Relaxed structures from a DFT study of the reaction O-WF5* + H2O2 → O-WF4(OOH)* + HF (co-reactant's ligand exchange; following O-H* + WF6 → O-WF5* + HF; the grafted W is bonded to one O of the surface) on α-cristobalite SiO2(101) with 4.9 single silanols per nm²

They can include metastable forms and reference structures, such as a clean host or a free molecule. Learned potentials proposed many of the starting structures, and made any amorphous part.

A slab (F5H17O66Si32W), relaxed in r2SCAN+rVV10 with the first 40 atoms held:
121
Lattice="12.8567 0 0 -2.0524 12.6918 0 0 0 25" pbc="T T F"
H 7.08 2.814 6
H 3.353 5.987 6
H -0.375 9.16 6
H 8.755 12.333 6
H 1.73 0.184 6.474
H 10.859 3.357 6.474
H 7.132 6.53 6.474
H 3.405 9.703 6.474
O 5.86 1.102 7.332
O 2.133 4.275 7.332
O 11.262 7.448 7.332
O 7.535 10.621 7.332
Si 6.589 2.542 7.355
Si 2.862 5.715 7.355
Si -0.866 8.888 7.355
Si 8.264 12.061 7.355
Si 2.254 0.294 7.843
O 9.266 0.518 7.774
Si 11.383 3.467 7.843
O 5.539 3.691 7.774
Si 7.656 6.64 7.843
O 1.812 6.864 7.774
Si 3.929 9.813 7.843
O 10.942 10.037 7.774
O 0 2.816 7.898
O 9.129 5.989 7.898
O 5.402 9.162 7.898
O 1.675 12.335 7.898
Si 5.232 0.017 8.345
O 2.383 1.84 8.29
Si 1.505 3.19 8.345
O 11.512 5.013 8.29
Si 10.634 6.363 8.345
O 7.785 8.186 8.29
Si 6.907 9.536 8.345
O 4.058 11.358 8.29
O 7.806 2.577 8.414
O 4.078 5.75 8.414
O 0.351 8.923 8.414
O 9.48 12.096 8.414
Si 9.106 1.722 8.843
Si 5.381 4.894 8.848
Si 10.773 11.237 8.849
O 10.41 2.673 8.865
O 6.68 5.852 8.862
Si 1.649 8.064 8.858
O 2.952 9.022 8.864
O -0.773 12.184 8.868
O 5.243 0.612 9.849
O 1.562 3.797 9.842
O 10.682 7.019 9.815
O 6.921 10.176 9.828
O 8.892 1.151 10.336
O 5.221 4.304 10.339
O 10.504 10.661 10.331
O 1.464 7.502 10.363
O 9.28 5.3 11.192
Si 4.61 0.383 11.314
O 0.164 2.097 11.262
Si 0.929 3.522 11.301
Si 10.038 6.729 11.259
O 5.494 8.51 11.264
Si 6.301 9.907 11.288
O 1.777 11.661 11.352
O -0.107 4.715 11.634
O 8.992 7.901 11.622
O 3.625 1.603 11.674
O 5.291 11.117 11.67
Si 9.477 1.351 11.831
Si 11.056 10.798 11.843
Si 5.746 4.53 11.855
Si 1.96 7.657 11.9
O -0.327 10.144 11.905
O 10.924 0.673 11.966
O 7.216 3.902 12.082
O 3.44 7.051 12.089
O 9.615 2.905 12.235
O 5.856 6.095 12.219
Si 8.763 4.274 12.34
O 2.05 9.216 12.341
O -1.636 12.342 12.291
O 5.807 0.411 12.416
Si 12.45 1.047 12.363
O 2.079 3.547 12.444
O 11.206 6.733 12.375
Si 4.978 7.442 12.38
O 7.478 9.918 12.39
Si 1.157 10.559 12.368
Si 5.119 12.312 12.724
O 8.433 0.6 12.82
Si 3.442 2.759 12.801
O 4.707 3.762 12.818
Si -0.348 5.853 12.761
O 0.932 6.839 12.844
Si 8.774 9.026 12.769
O 10.063 10.001 12.838
O -0.262 1.715 13.824
O 8.972 4.969 13.798
O 5.122 8.073 13.863
O 1.11 11.208 13.863
H 9.867 4.917 14.163
O -0.726 5.151 14.179
H 6.008 8.163 14.235
O 8.416 8.32 14.186
O 4.942 11.675 14.24
O 3.294 2.112 14.287
H 8.736 7.423 14.334
H -0.335 4.291 14.372
H 0.196 1.127 14.473
H 4.084 1.681 14.637
H 1.643 10.807 14.561
H -0.291 12.129 14.724
O -0.932 12.628 15.269
F 5.337 0.387 15.645
H 2.304 1.325 15.734
F 3.049 10.482 15.698
W 4.463 11.668 16.008
O 1.985 0.562 16.247
F 7.851 0.161 16.436
F 5.533 10.234 16.409
F 3.891 11.783 17.76

A slab (F5H17O66Si32W), relaxed in r2SCAN+rVV10 with the first 40 atoms held:
121
Lattice="12.8567 0 0 -2.0524 12.6918 0 0 0 25" pbc="T T F"
H 7.08 2.814 6
H 3.353 5.987 6
H -0.375 9.16 6
H 8.755 12.333 6
H 1.73 0.184 6.474
H 10.859 3.357 6.474
H 7.132 6.53 6.474
H 3.405 9.703 6.474
O 5.86 1.102 7.332
O 2.133 4.275 7.332
O 11.262 7.448 7.332
O 7.535 10.621 7.332
Si 6.589 2.542 7.355
Si 2.862 5.715 7.355
Si -0.866 8.888 7.355
Si 8.264 12.061 7.355
Si 2.254 0.294 7.843
O 9.266 0.518 7.774
Si 11.383 3.467 7.843
O 5.539 3.691 7.774
Si 7.656 6.64 7.843
O 1.812 6.864 7.774
Si 3.929 9.813 7.843
O 10.942 10.037 7.774
O 0 2.816 7.898
O 9.129 5.989 7.898
O 5.402 9.162 7.898
O 1.675 12.335 7.898
Si 5.232 0.017 8.345
O 2.383 1.84 8.29
Si 1.505 3.19 8.345
O 11.512 5.013 8.29
Si 10.634 6.363 8.345
O 7.785 8.186 8.29
Si 6.907 9.536 8.345
O 4.058 11.358 8.29
O 7.806 2.577 8.414
O 4.078 5.75 8.414
O 0.351 8.923 8.414
O 9.48 12.096 8.414
Si 9.106 1.723 8.842
O 10.41 2.672 8.866
Si 5.38 4.893 8.85
O 6.679 5.852 8.86
Si 1.648 8.062 8.852
O 2.95 9.022 8.865
Si 10.776 11.237 8.851
O -0.773 12.188 8.867
O 1.557 3.818 9.828
O 10.685 7.022 9.814
O 6.928 10.176 9.829
O 5.213 0.613 9.852
O 8.894 1.151 10.337
O 5.227 4.301 10.341
O 1.449 7.469 10.341
O 10.545 10.667 10.344
O 9.286 5.31 11.198
Si 4.609 0.416 11.338
O 0.181 2.129 11.275
Si 0.941 3.559 11.293
Si 10.043 6.739 11.26
O 5.489 8.517 11.254
Si 6.302 9.909 11.288
O 1.768 11.695 11.411
O -0.113 4.74 11.62
O 9.003 7.918 11.617
O 3.624 1.627 11.724
O 5.299 11.124 11.67
Si 9.484 1.355 11.828
Si 5.751 4.533 11.859
Si 1.975 7.631 11.864
Si 11.074 10.821 11.864
O 10.937 0.681 11.957
O 3.45 7.011 12.036
O -0.313 10.164 11.988
O 7.223 3.902 12.081
O 9.622 2.909 12.231
O 5.886 6.105 12.198
Si 8.766 4.278 12.34
O 2.091 9.199 12.257
O -1.621 12.371 12.297
O 5.836 0.433 12.402
Si 12.46 1.069 12.351
O 2.1 3.612 12.412
O 11.21 6.754 12.379
Si 4.976 7.43 12.352
O 7.472 9.911 12.4
Si 1.202 10.534 12.382
Si 5.13 12.322 12.723
O 8.459 0.593 12.828
Si 3.441 2.801 12.847
O 4.71 3.799 12.834
Si -0.341 5.873 12.753
O 0.943 6.855 12.838
Si 8.783 9.036 12.77
O 10.055 10.035 12.842
O -0.263 1.764 13.811
O 8.982 4.969 13.801
O 5.067 8.056 13.841
O 1.274 11.045 13.938
H 9.884 4.928 14.15
O -0.711 5.168 14.174
O 8.467 8.322 14.193
O 4.951 11.67 14.233
O 3.35 2.247 14.346
H 8.736 7.403 14.299
H 5.931 8.168 14.251
H -0.296 4.319 14.363
H -0.097 1.148 14.547
H 1.879 10.559 14.516
H 2.666 1.626 14.643
H 0.338 12.11 14.889
O 1.988 0.13 15.444
O -1.46 12.431 15.45
F 3.312 10.044 15.559
F 5.904 9.862 15.935
W 4.683 11.246 15.992
F 3.383 12.547 16.159
H -1.588 12.232 16.387
F 5.986 12.424 16.541
F 4.389 10.831 17.774

A slab (F5H17O66Si32W), relaxed in r2SCAN+rVV10 with the first 40 atoms held:
121
Lattice="12.8567 0 0 -2.0524 12.6918 0 0 0 25" pbc="T T F"
H 7.08 2.814 6
H 3.353 5.987 6
H -0.375 9.16 6
H 8.755 12.333 6
H 1.73 0.184 6.474
H 10.859 3.357 6.474
H 7.132 6.53 6.474
H 3.405 9.703 6.474
O 5.86 1.102 7.332
O 2.133 4.275 7.332
O 11.262 7.448 7.332
O 7.535 10.621 7.332
Si 6.589 2.542 7.355
Si 2.862 5.715 7.355
Si -0.866 8.888 7.355
Si 8.264 12.061 7.355
Si 2.254 0.294 7.843
O 9.266 0.518 7.774
Si 11.383 3.467 7.843
O 5.539 3.691 7.774
Si 7.656 6.64 7.843
O 1.812 6.864 7.774
Si 3.929 9.813 7.843
O 10.942 10.037 7.774
O 0 2.816 7.898
O 9.129 5.989 7.898
O 5.402 9.162 7.898
O 1.675 12.335 7.898
Si 5.232 0.017 8.345
O 2.383 1.84 8.29
Si 1.505 3.19 8.345
O 11.512 5.013 8.29
Si 10.634 6.363 8.345
O 7.785 8.186 8.29
Si 6.907 9.536 8.345
O 4.058 11.358 8.29
O 7.806 2.577 8.414
O 4.078 5.75 8.414
O 0.351 8.923 8.414
O 9.48 12.096 8.414
Si 9.107 1.722 8.844
Si 10.774 11.238 8.848
O 10.41 2.674 8.865
Si 5.379 4.893 8.853
O 6.679 5.85 8.862
Si 1.649 8.064 8.855
O 2.952 9.021 8.865
O -0.772 12.184 8.868
O 5.238 0.625 9.847
O 1.545 3.814 9.829
O 10.685 7.017 9.816
O 6.928 10.168 9.832
O 8.914 1.146 10.34
O 5.215 4.306 10.347
O 10.51 10.671 10.336
O 1.456 7.493 10.354
O 9.289 5.293 11.194
Si 4.618 0.38 11.316
O 0.207 2.093 11.285
Si 0.941 3.536 11.296
Si 10.045 6.723 11.261
O 5.528 8.481 11.273
Si 6.318 9.886 11.294
O 1.8 11.646 11.323
O -0.119 4.707 11.64
O 8.998 7.894 11.627
O 3.62 1.572 11.721
O 5.3 11.09 11.676
Si 9.499 1.347 11.835
Si 11.072 10.798 11.844
Si 5.743 4.504 11.868
Si 1.968 7.642 11.885
O -0.311 10.14 11.895
O 10.954 0.688 11.989
O 7.223 3.888 12.068
O 3.448 7.033 12.055
O 9.621 2.899 12.244
Si 8.765 4.267 12.338
O 5.852 6.067 12.253
O 2.068 9.202 12.321
Si 1.182 10.547 12.338
O -1.611 12.336 12.313
O 5.827 0.392 12.407
Si 12.485 1.047 12.386
O 2.126 3.612 12.388
O 11.211 6.731 12.38
Si 4.979 7.419 12.38
O 7.496 9.912 12.397
Si 5.137 12.297 12.716
O 8.457 0.576 12.815
Si 3.427 2.755 12.827
O 4.731 3.711 12.838
Si -0.342 5.852 12.763
O 0.941 6.834 12.838
Si 8.793 9.02 12.774
O 10.082 9.996 12.838
O 8.966 4.964 13.797
O 1.154 11.199 13.835
O -0.232 1.709 13.851
O 5.079 8.064 13.862
H 9.86 4.906 14.165
O -0.714 5.164 14.19
O 8.457 8.317 14.198
O 4.966 11.658 14.236
O 3.092 2.19 14.293
H 8.744 7.406 14.321
H 5.949 8.159 14.266
H -0.285 4.329 14.408
H 0.338 1.218 14.48
H 1.715 10.798 14.514
H -0.204 12.102 14.629
H 3.658 1.599 14.795
O -0.791 12.557 15.27
F 3.087 10.335 15.6
F 5.406 0.215 15.845
W 4.527 11.47 15.999
F 5.592 9.988 16.221
O 2.242 0.272 16.256
F 5.884 12.583 16.541
H -0.041 12.374 16.986
F 3.999 11.359 17.773

A slab (F5H17O66Si32W), relaxed in r2SCAN+rVV10 with the first 40 atoms held:
121
Lattice="12.8567 0 0 -2.0524 12.6918 0 0 0 25" pbc="T T F"
H 7.08 2.814 6
H 3.353 5.987 6
H -0.375 9.16 6
H 8.755 12.333 6
H 1.73 0.184 6.474
H 10.859 3.357 6.474
H 7.132 6.53 6.474
H 3.405 9.703 6.474
O 5.86 1.102 7.332
O 2.133 4.275 7.332
O 11.262 7.448 7.332
O 7.535 10.621 7.332
Si 6.589 2.542 7.355
Si 2.862 5.715 7.355
Si -0.866 8.888 7.355
Si 8.264 12.061 7.355
Si 2.254 0.294 7.843
O 9.266 0.518 7.774
Si 11.383 3.467 7.843
O 5.539 3.691 7.774
Si 7.656 6.64 7.843
O 1.812 6.864 7.774
Si 3.929 9.813 7.843
O 10.942 10.037 7.774
O 0 2.816 7.898
O 9.129 5.989 7.898
O 5.402 9.162 7.898
O 1.675 12.335 7.898
Si 5.232 0.017 8.345
O 2.383 1.84 8.29
Si 1.505 3.19 8.345
O 11.512 5.013 8.29
Si 10.634 6.363 8.345
O 7.785 8.186 8.29
Si 6.907 9.536 8.345
O 4.058 11.358 8.29
O 7.806 2.577 8.414
O 4.078 5.75 8.414
O 0.351 8.923 8.414
O 9.48 12.096 8.414
Si 9.102 1.72 8.84
Si 5.382 4.894 8.848
O 10.41 2.668 8.867
O 6.679 5.853 8.862
Si 1.649 8.064 8.855
O 2.952 9.022 8.864
Si 10.776 11.237 8.855
O -0.773 12.189 8.865
O 5.271 0.636 9.836
O 10.678 7.028 9.809
O 6.923 10.179 9.827
O 1.53 3.779 9.857
O 8.846 1.138 10.321
O 5.229 4.307 10.345
O 10.548 10.669 10.347
O 1.468 7.486 10.353
O 9.306 5.295 11.197
Si 4.625 0.387 11.287
Si 0.932 3.536 11.34
Si 10.043 6.735 11.256
O 5.52 8.496 11.263
Si 6.311 9.901 11.289
O 1.776 11.677 11.279
O 0.188 2.105 11.378
O 3.643 1.611 11.647
O 8.987 7.898 11.623
O -0.081 4.739 11.701
O 5.284 11.096 11.679
Si 9.466 1.323 11.8
O 10.906 0.621 11.859
Si 5.773 4.525 11.856
Si 1.981 7.67 11.881
Si 11.084 10.817 11.87
O -0.297 10.172 11.972
O 7.242 3.901 12.078
O 3.456 7.047 12.075
O 9.628 2.875 12.196
O 5.87 6.087 12.233
Si 8.796 4.252 12.334
O 2.091 9.234 12.281
Si 1.216 10.589 12.346
O -1.646 12.36 12.326
O 5.809 0.407 12.403
Si 12.381 1.026 12.398
O 11.218 6.764 12.36
Si 4.992 7.435 12.377
O 7.489 9.925 12.39
O 2.118 3.566 12.456
Si 5.115 12.303 12.718
O 8.436 0.58 12.815
Si 3.475 2.757 12.775
O 4.743 3.745 12.826
Si -0.335 5.912 12.795
Si 8.786 9.031 12.765
O 10.079 9.996 12.838
O 0.954 6.889 12.854
O 9.023 4.917 13.801
O 1.349 11.298 13.798
O 12.191 1.608 13.877
O 5.129 8.068 13.862
O 3.295 2.072 14.25
H 9.926 4.87 14.151
O -0.741 5.309 14.24
H 6.018 8.162 14.226
O 8.424 8.334 14.188
O 4.922 11.677 14.242
H 8.785 7.457 14.358
H 3.941 1.416 14.546
H 0.026 1.917 14.491
H 1.57 10.753 14.558
H -0.105 4.76 14.736
H 2.017 2.317 15.236
F 5.224 0.301 15.64
O 1.154 2.507 15.691
O 1.178 3.955 15.674
F 3.125 10.384 15.774
W 4.451 11.67 16.006
F 7.757 0.267 16.402
F 5.626 10.329 16.444
H 1.23 4.147 16.619
F 3.904 11.805 17.773

A slab (F5H15O64Si32W), relaxed in r2SCAN+rVV10 with the first 40 atoms held:
117
Lattice="12.8567 0 0 -2.0524 12.6918 0 0 0 25" pbc="T T F"
H 7.08 2.814 6
H 3.353 5.987 6
H -0.375 9.16 6
H 8.755 12.333 6
H 1.73 0.184 6.474
H 10.859 3.357 6.474
H 7.132 6.53 6.474
H 3.405 9.703 6.474
O 5.86 1.102 7.332
O 2.133 4.275 7.332
O 11.262 7.448 7.332
O 7.535 10.621 7.332
Si 6.589 2.542 7.355
Si 2.862 5.715 7.355
Si -0.866 8.888 7.355
Si 8.264 12.061 7.355
Si 2.254 0.294 7.843
O 9.266 0.518 7.774
Si 11.383 3.467 7.843
O 5.539 3.691 7.774
Si 7.656 6.64 7.843
O 1.812 6.864 7.774
Si 3.929 9.813 7.843
O 10.942 10.037 7.774
O 0 2.816 7.898
O 9.129 5.989 7.898
O 5.402 9.162 7.898
O 1.675 12.335 7.898
Si 5.232 0.017 8.345
O 2.383 1.84 8.29
Si 1.505 3.19 8.345
O 11.512 5.013 8.29
Si 10.634 6.363 8.345
O 7.785 8.186 8.29
Si 6.907 9.536 8.345
O 4.058 11.358 8.29
O 7.806 2.577 8.414
O 4.078 5.75 8.414
O 0.351 8.923 8.414
O 9.48 12.096 8.414
Si 9.109 1.721 8.844
Si 10.776 11.239 8.847
O 10.409 2.676 8.864
Si 5.377 4.892 8.852
O 6.679 5.848 8.864
Si 1.648 8.065 8.853
O 2.953 9.019 8.866
O -0.772 12.188 8.866
O 5.274 0.633 9.837
O 1.56 3.824 9.828
O 10.65 7.009 9.823
O 6.912 10.155 9.839
O 8.941 1.128 10.336
O 5.188 4.301 10.344
O 1.436 7.495 10.35
O 10.532 10.679 10.338
O 0.186 2.086 11.214
Si 4.648 0.356 11.293
Si 0.926 3.525 11.277
O 9.254 5.333 11.262
Si 10.032 6.751 11.291
O 5.538 8.476 11.325
Si 6.331 9.883 11.318
O 1.857 11.613 11.289
O -0.117 4.694 11.648
O 3.613 1.536 11.661
O 9.023 7.945 11.678
O 5.306 11.083 11.71
Si 9.502 1.356 11.836
Si -1.735 10.819 11.835
Si 5.73 4.477 11.862
Si 1.962 7.633 11.875
O -0.267 10.155 11.885
O 10.958 0.698 12.043
O 7.2 3.84 12.03
O 3.44 7.003 12.009
O 9.623 2.915 12.206
Si 12.5 1.054 12.344
O 5.836 6.034 12.266
O 2.09 9.182 12.333
Si 1.229 10.547 12.346
O -1.559 12.372 12.274
O 5.834 0.405 12.405
O 2.087 3.52 12.407
Si 8.727 4.257 12.357
O 11.233 6.74 12.371
Si 4.964 7.385 12.385
O 7.518 9.931 12.404
Si 5.143 12.307 12.734
O 8.457 0.596 12.813
Si 3.425 2.698 12.778
O 4.709 3.672 12.832
Si -0.34 5.848 12.769
O 0.955 6.815 12.837
Si 8.839 9.086 12.823
O 10.128 10.061 12.846
O -0.202 1.752 13.809
O 1.311 11.144 13.848
O 8.812 4.856 13.855
O 5.155 7.938 13.896
H 0.937 12.01 14.034
H 0.652 1.666 14.247
O 3.127 2.009 14.226
H 9.677 5.077 14.218
O -0.695 5.163 14.197
H -0.407 4.256 14.34
H 4.463 8.456 14.32
O 8.687 8.475 14.305
O 4.976 11.707 14.264
H 7.848 8.075 14.548
H 3.865 1.771 14.795
F 3.491 9.858 15.384
F 2.979 12.519 15.717
W 4.42 11.364 15.974
F 5.843 10.256 16.346
F 7.449 0.064 16.679
F 3.699 11.042 17.646

A slab (F4H16O66Si32W), relaxed in r2SCAN+rVV10 with the first 40 atoms held:
119
Lattice="12.8567 0 0 -2.0524 12.6918 0 0 0 25" pbc="T T F"
H 7.08 2.814 6
H 3.353 5.987 6
H -0.375 9.16 6
H 8.755 12.333 6
H 1.73 0.184 6.474
H 10.859 3.357 6.474
H 7.132 6.53 6.474
H 3.405 9.703 6.474
O 5.86 1.102 7.332
O 2.133 4.275 7.332
O 11.262 7.448 7.332
O 7.535 10.621 7.332
Si 6.589 2.542 7.355
Si 2.862 5.715 7.355
Si -0.866 8.888 7.355
Si 8.264 12.061 7.355
Si 2.254 0.294 7.843
O 9.266 0.518 7.774
Si 11.383 3.467 7.843
O 5.539 3.691 7.774
Si 7.656 6.64 7.843
O 1.812 6.864 7.774
Si 3.929 9.813 7.843
O 10.942 10.037 7.774
O 0 2.816 7.898
O 9.129 5.989 7.898
O 5.402 9.162 7.898
O 1.675 12.335 7.898
Si 5.232 0.017 8.345
O 2.383 1.84 8.29
Si 1.505 3.19 8.345
O 11.512 5.013 8.29
Si 10.634 6.363 8.345
O 7.785 8.186 8.29
Si 6.907 9.536 8.345
O 4.058 11.358 8.29
O 7.806 2.577 8.414
O 4.078 5.75 8.414
O 0.351 8.923 8.414
O 9.48 12.096 8.414
Si 9.11 1.724 8.847
O 10.41 2.678 8.863
Si 5.377 4.89 8.853
O 6.677 5.849 8.863
Si 1.646 8.064 8.85
O 2.953 9.017 8.866
Si 10.78 11.237 8.852
O -0.773 12.191 8.865
O 5.248 0.638 9.833
O 1.547 3.841 9.818
O 10.679 7.025 9.812
O 6.891 10.142 9.851
O 5.198 4.283 10.339
O 1.408 7.492 10.34
O 10.573 10.661 10.346
O 8.952 1.162 10.354
O 0.189 2.111 11.227
O 9.227 5.335 11.175
Si 10.022 6.744 11.249
Si 4.62 0.388 11.295
Si 0.913 3.558 11.268
Si 6.303 9.907 11.338
O 1.828 11.642 11.315
O 5.478 8.522 11.373
O -0.149 4.72 11.623
O 8.997 7.933 11.616
O 3.587 1.573 11.653
O 5.32 11.137 11.739
Si 9.493 1.403 11.862
Si 5.708 4.489 11.863
Si 1.944 7.626 11.86
Si -1.736 10.83 11.862
O 3.412 6.976 11.974
O -0.266 10.186 12.005
O 10.949 0.759 12.093
O 7.191 3.88 12.073
O 9.612 2.965 12.243
O 5.825 6.054 12.22
Si 8.721 4.31 12.329
O 2.092 9.176 12.31
O -1.601 12.386 12.27
O 5.822 0.465 12.379
Si 12.503 1.089 12.368
O 2.083 3.609 12.383
O 11.182 6.737 12.372
Si 4.922 7.381 12.394
O 7.509 9.926 12.415
Si 1.26 10.561 12.386
O 8.438 0.655 12.832
Si 3.385 2.733 12.771
O 4.685 3.692 12.831
Si -0.371 5.86 12.754
O 0.916 6.836 12.83
Si 8.824 9.058 12.765
O 10.097 10.047 12.841
Si 5.119 12.368 12.755
O -0.145 1.777 13.828
O 8.904 5.046 13.774
O 1.417 11.246 13.848
O 5.076 7.835 13.928
H 0.749 1.726 14.195
O 3.007 2.074 14.208
H 9.787 4.987 14.166
O -0.748 5.171 14.178
H 8.611 7.34 14.17
O 8.62 8.307 14.207
H 4.442 8.43 14.35
O 4.9 11.817 14.283
H -0.352 4.319 14.386
H 3.515 1.321 14.528
H 1.772 10.716 14.569
F 3.606 9.726 15.238
H 7.589 8.755 15.541
O 6.315 10.07 15.543
W 4.791 11.06 15.956
O 6.968 9.07 16.247
F 3.188 11.877 16.465
F 5.673 12.466 16.766
F 4.779 10.105 17.538

A slab (F4H16O66Si32W), relaxed in r2SCAN+rVV10 with the first 40 atoms held:
119
Lattice="12.8567 0 0 -2.0524 12.6918 0 0 0 25" pbc="T T F"
H 7.08 2.814 6
H 3.353 5.987 6
H -0.375 9.16 6
H 8.755 12.333 6
H 1.73 0.184 6.474
H 10.859 3.357 6.474
H 7.132 6.53 6.474
H 3.405 9.703 6.474
O 5.86 1.102 7.332
O 2.133 4.275 7.332
O 11.262 7.448 7.332
O 7.535 10.621 7.332
Si 6.589 2.542 7.355
Si 2.862 5.715 7.355
Si -0.866 8.888 7.355
Si 8.264 12.061 7.355
Si 2.254 0.294 7.843
O 9.266 0.518 7.774
Si 11.383 3.467 7.843
O 5.539 3.691 7.774
Si 7.656 6.64 7.843
O 1.812 6.864 7.774
Si 3.929 9.813 7.843
O 10.942 10.037 7.774
O 0 2.816 7.898
O 9.129 5.989 7.898
O 5.402 9.162 7.898
O 1.675 12.335 7.898
Si 5.232 0.017 8.345
O 2.383 1.84 8.29
Si 1.505 3.19 8.345
O 11.512 5.013 8.29
Si 10.634 6.363 8.345
O 7.785 8.186 8.29
Si 6.907 9.536 8.345
O 4.058 11.358 8.29
O 7.806 2.577 8.414
O 4.078 5.75 8.414
O 0.351 8.923 8.414
O 9.48 12.096 8.414
Si 9.11 1.722 8.846
O 10.408 2.679 8.863
Si 5.378 4.892 8.853
O 6.678 5.85 8.864
Si 1.649 8.066 8.852
O 2.955 9.018 8.866
Si 10.775 11.236 8.851
O -0.774 12.187 8.865
O 5.254 0.631 9.839
O 1.542 3.829 9.825
O 10.666 7.015 9.818
O 6.906 10.167 9.832
O 8.948 1.144 10.343
O 10.529 10.659 10.337
O 5.197 4.314 10.351
O 1.448 7.493 10.35
O 0.157 2.114 11.238
O 9.208 5.344 11.207
Si 4.603 0.377 11.294
Si 0.9 3.552 11.276
Si 10.002 6.753 11.259
O 5.501 8.514 11.312
Si 6.287 9.932 11.298
O 1.778 11.649 11.276
O 3.593 1.585 11.644
O -0.146 4.733 11.623
O 8.985 7.953 11.614
O 5.273 11.135 11.669
Si 9.468 1.38 11.859
Si 5.696 4.5 11.882
Si 1.929 7.664 11.884
Si 11.078 10.819 11.852
O -0.31 10.166 11.955
O 10.925 0.744 12.106
O 7.175 3.898 12.101
O 3.409 7.046 12.088
O 9.586 2.945 12.223
Si 8.716 4.298 12.35
O 5.803 6.069 12.269
O 2.059 9.216 12.318
O -1.624 12.375 12.258
O 5.78 0.411 12.412
Si 12.48 1.077 12.373
O 2.064 3.588 12.398
O 11.166 6.745 12.381
Si 4.944 7.424 12.372
O 7.47 9.961 12.394
Si 1.195 10.587 12.361
Si 5.094 12.321 12.75
O 8.402 0.627 12.809
Si 3.379 2.724 12.78
O 4.661 3.71 12.837
Si -0.382 5.87 12.754
O 0.899 6.857 12.833
Si 8.77 9.073 12.765
O 10.062 10.041 12.844
O -0.156 1.751 13.837
O 8.925 4.984 13.812
O 1.267 11.275 13.82
O 5.054 8.053 13.887
H 0.732 1.669 14.212
O 3.028 2.057 14.217
H 9.815 4.914 14.184
O -0.749 5.177 14.179
H 5.946 8.18 14.241
O 8.387 8.364 14.177
O 4.945 11.672 14.24
H -0.331 4.336 14.392
H 8.769 7.501 14.37
H 1.823 10.845 14.483
H 3.57 1.336 14.556
H 3.822 8.962 14.675
O 3.199 9.557 15.173
F 7.281 0.97 15.816
F 2.971 12.48 15.857
O 4.079 10.137 16.101
W 4.739 11.89 16.084
F 6.467 11.357 16.459
F 4.514 12.16 17.903

A slab (F4H16O66Si32W), relaxed in r2SCAN+rVV10 with the first 40 atoms held:
119
Lattice="12.8567 0 0 -2.0524 12.6918 0 0 0 25" pbc="T T F"
H 7.08 2.814 6
H 3.353 5.987 6
H -0.375 9.16 6
H 8.755 12.333 6
H 1.73 0.184 6.474
H 10.859 3.357 6.474
H 7.132 6.53 6.474
H 3.405 9.703 6.474
O 5.86 1.102 7.332
O 2.133 4.275 7.332
O 11.262 7.448 7.332
O 7.535 10.621 7.332
Si 6.589 2.542 7.355
Si 2.862 5.715 7.355
Si -0.866 8.888 7.355
Si 8.264 12.061 7.355
Si 2.254 0.294 7.843
O 9.266 0.518 7.774
Si 11.383 3.467 7.843
O 5.539 3.691 7.774
Si 7.656 6.64 7.843
O 1.812 6.864 7.774
Si 3.929 9.813 7.843
O 10.942 10.037 7.774
O 0 2.816 7.898
O 9.129 5.989 7.898
O 5.402 9.162 7.898
O 1.675 12.335 7.898
Si 5.232 0.017 8.345
O 2.383 1.84 8.29
Si 1.505 3.19 8.345
O 11.512 5.013 8.29
Si 10.634 6.363 8.345
O 7.785 8.186 8.29
Si 6.907 9.536 8.345
O 4.058 11.358 8.29
O 7.806 2.577 8.414
O 4.078 5.75 8.414
O 0.351 8.923 8.414
O 9.48 12.096 8.414
Si 9.109 1.722 8.85
Si 10.778 11.237 8.848
O 10.409 2.677 8.864
Si 5.377 4.892 8.857
O 6.679 5.85 8.863
Si 1.645 8.063 8.852
O 2.953 9.015 8.867
O -0.773 12.19 8.866
O 5.252 0.648 9.829
O 1.558 3.832 9.822
O 10.675 7.017 9.818
O 6.896 10.157 9.841
O 1.403 7.483 10.337
O 10.554 10.658 10.337
O 8.95 1.151 10.356
O 5.205 4.312 10.355
O 0.2 2.09 11.219
O 9.27 5.301 11.198
Si 4.635 0.372 11.292
Si 0.93 3.534 11.273
Si 10.049 6.717 11.267
Si 6.339 9.893 11.33
O 1.865 11.618 11.285
O 5.565 8.48 11.378
O -0.131 4.694 11.635
O 3.597 1.541 11.678
O 9.016 7.892 11.664
Si 1.963 7.613 11.85
Si -1.714 10.814 11.837
O 5.321 11.081 11.76
Si 9.501 1.366 11.866
Si 5.713 4.492 11.886
O 3.434 6.962 11.921
O -0.244 10.165 11.922
O 10.963 0.732 12.08
O 7.2 3.889 12.078
O 9.603 2.923 12.266
Si 8.737 4.284 12.347
O 5.809 6.044 12.31
O 2.106 9.162 12.294
Si 1.269 10.542 12.347
O -1.578 12.366 12.258
O 5.851 0.444 12.364
Si 12.518 1.063 12.357
O 2.094 3.569 12.394
O 11.221 6.723 12.377
Si 4.917 7.391 12.4
O 7.567 9.942 12.378
O 8.464 0.588 12.84
Si 3.402 2.705 12.794
O 4.702 3.663 12.837
Si -0.337 5.841 12.761
O 0.955 6.809 12.83
Si 8.86 9.057 12.77
O 10.149 10.022 12.837
Si 5.128 12.326 12.755
O -0.133 1.745 13.821
O 8.927 5.001 13.8
O 1.361 11.237 13.805
O 4.828 7.962 13.901
H 0.756 1.677 14.196
O 3.039 2.071 14.243
H 9.817 4.949 14.176
O -0.709 5.155 14.189
O 8.59 8.401 14.244
H 5.456 8.613 14.246
H 8.649 7.439 14.3
O 4.847 11.788 14.288
H -0.323 4.294 14.381
H 1.723 10.742 14.547
H 3.626 1.422 14.646
O 6.522 9.931 15.031
H 7.273 9.411 15.38
F 3.134 10.358 15.796
F 5.086 0.191 15.887
W 4.454 11.666 16.071
O 5.86 10.392 16.191
F 7.55 0.441 16.5
F 4.258 11.383 17.889
